Relaxed surfaces of AuCu3O4 (P-6m2)

Miller indices refer to the conventional cell with roughly a = 3.0 Å, c = 11.6 Å. A slab's termination, or an adsorbate's site, needn't be the most stable one. Unless it was free, the lattice is the bulk crystal's, which may come from another functional.

A (10-10) slab (4 Au, 12 Cu and 16 O atoms, net moment 11.4 μB), relaxed in r2SCAN with the first 16 atoms held:
32
Lattice="2.9697 0 0 0 11.7313 0 0 0 23.6501" pbc="T T F"
O 0 4.082 5.966
O 0 7.649 5.966
Cu 0 5.866 6.117
Cu 1.485 3.118 6.692
Cu 1.485 8.613 6.692
O 0 2.037 7.444
O 0 9.694 7.444
Au 0 0 7.496
Cu 1.485 5.866 8.533
O 1.485 4.088 8.556
O 1.485 7.643 8.556
Cu 0 3.047 9.289
Cu 0 8.685 9.289
Au 1.485 0 10.146
O 1.485 2.019 10.146
O 1.485 9.712 10.146
O 0 4.066 11.066
Cu 0 5.866 11.099
O 0 7.665 11.066
Cu 1.485 3.046 11.894
Cu 1.485 8.686 11.894
Au 0 0 12.634
O 0 1.993 12.641
O 0 9.738 12.641
Cu 1.485 5.866 13.597
O 1.485 4.044 13.73
O 1.485 7.687 13.73
Cu 0 2.948 14.493
Cu 0 8.783 14.493
Au 1.485 0 15.217
O 1.485 2.002 15.27
O 1.485 9.729 15.27

A (10-10) slab with F added as an adsorbate (12 Au, 36 Cu, 1 F and 48 O atoms, net moment 33.1 μB), relaxed in r2SCAN with the first 48 atoms held:
97
Lattice="8.9091 0 0 0 11.7313 0 0 0 23.6501" pbc="T T F"
O 0 4.082 5.966
O 2.97 4.082 5.966
O 5.939 4.082 5.966
O 0 7.649 5.966
O 2.97 7.649 5.966
O 5.939 7.649 5.966
Cu 0 5.866 6.117
Cu 2.97 5.866 6.117
Cu 5.939 5.866 6.117
Cu 1.485 3.118 6.692
Cu 4.455 3.118 6.692
Cu 7.424 3.118 6.692
Cu 1.485 8.613 6.692
Cu 4.455 8.613 6.692
Cu 7.424 8.613 6.692
O 0 2.037 7.444
O 2.97 2.037 7.444
O 5.939 2.037 7.444
O 0 9.694 7.444
O 2.97 9.694 7.444
O 5.939 9.694 7.444
Au 0 0 7.496
Au 2.97 0 7.496
Au 5.939 0 7.496
Cu 1.485 5.866 8.533
Cu 4.455 5.866 8.533
Cu 7.424 5.866 8.533
O 1.485 4.088 8.556
O 4.455 4.088 8.556
O 7.424 4.088 8.556
O 1.485 7.643 8.556
O 4.455 7.643 8.556
O 7.424 7.643 8.556
Cu 0 3.047 9.289
Cu 2.97 3.047 9.289
Cu 5.939 3.047 9.289
Cu 0 8.685 9.289
Cu 2.97 8.685 9.289
Cu 5.939 8.685 9.289
Au 1.485 0 10.146
Au 4.455 0 10.146
Au 7.424 0 10.146
O 1.485 2.019 10.146
O 4.455 2.019 10.146
O 7.424 2.019 10.146
O 1.485 9.712 10.146
O 4.455 9.712 10.146
O 7.424 9.712 10.146
O 0 4.068 11.069
O 2.969 4.068 11.064
O 5.941 4.068 11.064
Cu 0 5.866 11.051
Cu 2.946 5.866 11.109
Cu 5.963 5.866 11.109
O 0 7.664 11.069
O 2.969 7.663 11.064
O 5.941 7.663 11.064
Cu 1.491 3.038 11.89
Cu 4.455 3.048 11.889
Cu 7.418 3.038 11.89
Cu 1.491 8.693 11.89
Cu 4.455 8.684 11.889
Cu 7.418 8.693 11.89
Au 0 0 12.649
Au 2.979 0 12.625
Au 5.93 0 12.625
O 2.98 1.987 12.63
O 5.929 1.987 12.63
O 2.98 9.745 12.63
O 5.929 9.745 12.63
O 0 1.998 12.655
O 0 9.734 12.655
Cu 4.455 5.866 13.609
O 1.544 4.015 13.694
O 4.455 4.043 13.735
O 7.365 4.015 13.694
Cu 1.535 5.866 13.7
Cu 7.374 5.866 13.7
O 1.544 7.717 13.694
O 4.455 7.688 13.735
O 7.365 7.717 13.694
Cu 2.975 2.94 14.494
Cu 5.935 2.94 14.494
Cu 0 2.956 14.49
Cu 0 8.775 14.49
Cu 2.975 8.791 14.494
Cu 5.935 8.791 14.494
F 0 5.866 14.919
Au 1.497 0 15.21
Au 4.455 0 15.216
Au 7.412 0 15.21
O 1.496 2 15.269
O 4.455 2.002 15.272
O 7.413 2 15.269
O 1.496 9.731 15.269
O 4.455 9.729 15.272
O 7.413 9.731 15.269
